Relaxed structures from a DFT study of the aqueous cleavage of the Zr-N bond of Zr(OH)3-NHZr(OH)3 (a cluster model of the oxidised surface of a nitride of Zr) by F⁻; 3 further explicit waters

They can include metastable forms and fragments. Learned potentials proposed many of the starting structures.

The reactants' complex (1 F, 13 H, 1 N, 9 O and 2 Zr atoms, charge -1, singlet), relaxed in B3LYP-D4 in a continuum of water:
26
pbc="F F F"
O 0.024 -0.503 -3.296
Zr -0.971 0.06 -1.655
O -2.676 -1.02 -1.833
O -1.82 0.503 0.447
N 0.938 0.916 -0.658
Zr 1.472 0.366 1.445
O 0.499 -0.838 2.694
O 0.041 1.865 1.824
O -0.229 -1.837 -0.564
F -1.697 -1.813 1.549
O 3.156 1.209 2.111
O -1.579 1.869 -2.258
O 2.208 -1.334 0.438
H 0.462 -1.32 -3.566
H -3.136 -1.563 -1.18
H -1.881 -0.361 0.959
H 0.844 1.933 -0.739
H -0.34 -1.264 2.383
H 2.794 -1.224 -0.326
H -0.784 -1.976 0.262
H 0.717 -1.782 -0.242
H -1.239 1.099 1.002
H 3.551 1.1 2.987
H 1.701 0.66 -1.291
H 0.122 2.726 1.39
H -2.177 2.528 -1.884

The products' complex (1 F, 13 H, 1 N, 9 O and 2 Zr atoms, charge -1, singlet), relaxed in B3LYP-D4 in a continuum of water:
26
pbc="F F F"
O 3.446 0.697 -1.183
Zr 1.874 0.138 -0.03
O 1.372 -1.685 -0.893
O 2.978 -0.701 1.48
N 2.19 2.213 1.173
Zr -2.728 -0.838 -0.975
O -1.277 -2.181 -1.103
O -4.532 -1.589 -0.392
O 0.226 -0.09 1.574
F -3.345 -0.967 -2.916
O -2.329 1.152 -1.367
O 0.429 1.092 -1.029
O -2.273 -0.369 1.023
H 4.379 0.599 -0.946
H 1.836 -2.486 -0.61
H 2.779 -0.967 2.386
H 1.506 2.324 1.926
H -0.299 -2.011 -1.041
H -2.769 0.313 1.497
H 0.415 -0.682 2.316
H -0.767 -0.196 1.356
H 2.089 3.031 0.566
H -2.556 1.49 -2.246
H 3.115 2.283 1.607
H -5.217 -1.771 -1.05
H -0.542 1.201 -1.122

An intermediate (1 F, 13 H, 1 N, 9 O and 2 Zr atoms, charge -1, singlet), relaxed in B3LYP-D4 in a continuum of water:
26
pbc="F F F"
O -1.129 -1.094 1.644
Zr -0.766 1.006 1.682
O -2.685 1.588 1.972
O -0.196 0.948 3.648
N -0.903 0.569 -0.583
Zr 0.333 -0.646 -2.075
O 1.479 -2.155 -2.817
O 0.332 0.643 -3.635
O 1.475 0.381 1.382
F -1.437 -1.452 -2.699
O 1.951 0.309 -1.132
O -0.127 2.873 1.161
O 0.139 -2.11 -0.303
H -1.004 -1.554 2.486
H -3.404 1.016 2.272
H 0.578 0.506 4.022
H -1.846 0.174 -0.678
H 1.831 -2.932 -2.362
H -0.122 -3.025 -0.479
H 2.1 0.969 1.83
H 1.748 0.366 0.398
H -0.394 -1.778 0.514
H 2.853 0.051 -1.37
H -0.972 1.496 -1.019
H -0.326 0.682 -4.343
H 0.494 3.17 0.484

A reactant or product on its own (7 H, 1 N, 6 O and 2 Zr atoms, singlet), relaxed in B3LYP-D4 in a continuum of water:
16
pbc="F F F"
O -0.404 -3.566 0.684
Zr -0.203 -1.838 -0.26
O 1.083 -1.861 -1.751
O -1.962 -1.108 -0.717
N 0.526 -0.231 1.05
Zr 0.048 1.862 0.284
O 1.466 2.462 -1.02
O -1.546 1.562 -0.593
O -0.195 3.187 1.789
H 0.19 -4.33 0.63
H 1.026 -1.439 -2.622
H 0.091 -0.322 1.978
H 1.539 -0.306 1.209
H 1.348 2.499 -1.98
H -1.959 -0.107 -0.762
H -1.048 3.538 2.081

A reactant or product on its own (1 F, 3 H, 3 O and 1 Zr atoms, singlet), relaxed in B3LYP-D4 in a continuum of water:
8
pbc="F F F"
O -0.239 -0.244 -1.746
Zr 0.303 -0.054 0.135
O -1.069 -0.705 1.394
O 0.603 1.849 0.583
F 1.979 -1.067 0.373
H -0.958 -0.739 -2.164
H -1.434 -1.6 1.466
H 0.815 2.56 -0.04
